Relaxed structures from a DFT study of a free-standing (110) film of 5 cation layers cut from tetragonal (P42/nmc) ZrO2; indexed on a 3.6 × 3.6 × 5.2 Å cell, bare

They can include metastable forms, forms that only their symmetry keeps from distorting, and reference structures, such as a clean host or a free molecule. Many lattices were held, and may come from another functional. Learned potentials proposed many of the starting structures, and made any amorphous part.

A film (20 O and 10 Zr atoms), relaxed in r2SCAN+rVV10:
30
Lattice="5.0837 0 0 0 5.2038 0 0 0 26.6" pbc="T T F"
O 3.889 4.29 6.976
O 1.381 1.65 7.077
Zr 0.039 3.024 7.88
Zr 2.609 0.371 7.966
O 4.02 1.584 8.829
O 1.437 4.143 8.78
O 4.114 4.039 9.623
O 1.616 1.333 9.797
Zr 3.074 2.557 10.571
Zr 0.443 5.133 10.679
O 1.769 3.828 11.445
O 4.017 1.082 11.665
O 4.241 3.648 12.212
O 1.353 0.939 12.483
Zr 2.808 4.812 13.144
Zr 0.072 2.196 13.418
O 1.533 3.529 14.053
O 3.645 1.101 14.362
O 3.95 3.732 14.876
O 0.97 1.301 15.202
Zr 2.447 2.626 15.818
Zr 4.78 0.01 16.097
O 1.188 3.923 16.713
O 3.34 1.162 17.002
O 3.579 3.715 17.631
O 0.674 0.955 17.891
Zr 2.062 4.847 18.551
Zr 4.485 2.212 18.718
O 0.866 3.508 19.431
O 3.247 0.946 19.624

A film (20 O and 10 Zr atoms), relaxed in r2SCAN+rVV10 with its symmetry held:
30
Lattice="5.0837 0 0 0 5.2038 0 0 0 26.2" pbc="T T F"
O 3.824 1.276 6.981
O 1.26 3.928 6.981
Zr 0 2.602 7.86
Zr 2.542 0 7.993
O 1.286 1.434 8.905
O 3.797 3.77 8.905
O 3.738 1.125 9.52
O 1.345 4.078 9.52
Zr 0 0 10.53
Zr 2.542 2.602 10.523
O 1.315 1.067 11.687
O 3.769 4.137 11.687
O 3.8 1.623 11.924
O 1.284 3.581 11.924
Zr 2.542 0 13.015
Zr 0 2.602 13.185
O 3.825 0.979 14.276
O 1.258 4.225 14.276
O 1.227 1.535 14.513
O 3.857 3.669 14.513
Zr 0 0 15.677
Zr 2.542 2.602 15.67
O 3.887 1.477 16.68
O 1.197 3.727 16.68
O 1.256 1.168 17.295
O 3.828 4.036 17.295
Zr 0 2.602 18.207
Zr 2.542 0 18.34
O 3.802 1.326 19.219
O 1.282 3.878 19.219

A film (20 O and 10 Zr atoms), relaxed in r2SCAN+rVV10:
30
Lattice="5.0837 0 0 0 5.2038 0 0 0 26.5" pbc="T T F"
O 1.272 3.964 6.991
O 3.78 1.517 7.246
Zr 2.454 0.045 7.938
Zr 0.014 2.739 8.111
O 4.001 4.325 8.794
O 1.357 1.391 9.033
O 1.387 4.035 9.535
O 4.088 1.873 9.983
Zr 0.052 0.079 10.506
Zr 2.455 2.766 10.798
O 3.388 4.666 11.372
O 1.158 1.33 11.825
O 0.905 3.94 12.038
O 3.338 2.329 12.623
Zr 2.494 0.15 13.096
Zr 0.119 2.572 13.413
O 4.334 0.484 13.91
O 1.696 4.001 14.475
O 1.47 1.382 14.69
O 4.263 3.357 15.077
Zr 0.202 5.126 15.714
Zr 2.581 2.609 15.98
O 3.885 1.1 16.597
O 1.134 3.699 16.958
O 1.294 1.051 17.48
O 3.575 3.533 17.72
Zr 4.946 2.223 18.426
Zr 2.281 4.79 18.571
O 3.717 0.898 19.308
O 1.059 3.505 19.509
